Relaxed structures from a DFT study of gaseous SnClBr3; name: tribromochlorotin

They can include metastable forms and fragments. An ion may have rearranged or come apart. Learned potentials proposed many of the starting structures.

The neutral form of SnClBr3 (3 Br, 1 Cl and 1 Sn atoms, singlet), relaxed in ωB97X-D3(BJ):
5
pbc="F F F"
Sn 0.003 -0.013 0.001
Cl 0.547 -2.229 0.123
Br 0.11 0.693 -2.31
Br 1.578 1.258 1.327
Br -2.238 0.292 0.86

The cation of SnClBr3 (3 Br, 1 Cl and 1 Sn atoms, charge +1, doublet), relaxed in ωB97X-D3(BJ):
5
pbc="F F F"
Sn -0.207 -0.25 0.123
Cl 0.607 -2.315 0.389
Br 0.627 0.837 -1.963
Br 1.432 1.516 0.771
Br -2.46 0.212 0.681

The anion of SnClBr3 (3 Br, 1 Cl and 1 Sn atoms, charge -1, doublet), relaxed in ωB97X-D3(BJ):
5
pbc="F F F"
Sn -0.216 0.138 -0.139
Cl 0.478 -2.133 0.079
Br 0.552 0.608 -2.629
Br 1.555 1.278 1.287
Br -2.369 0.108 1.401
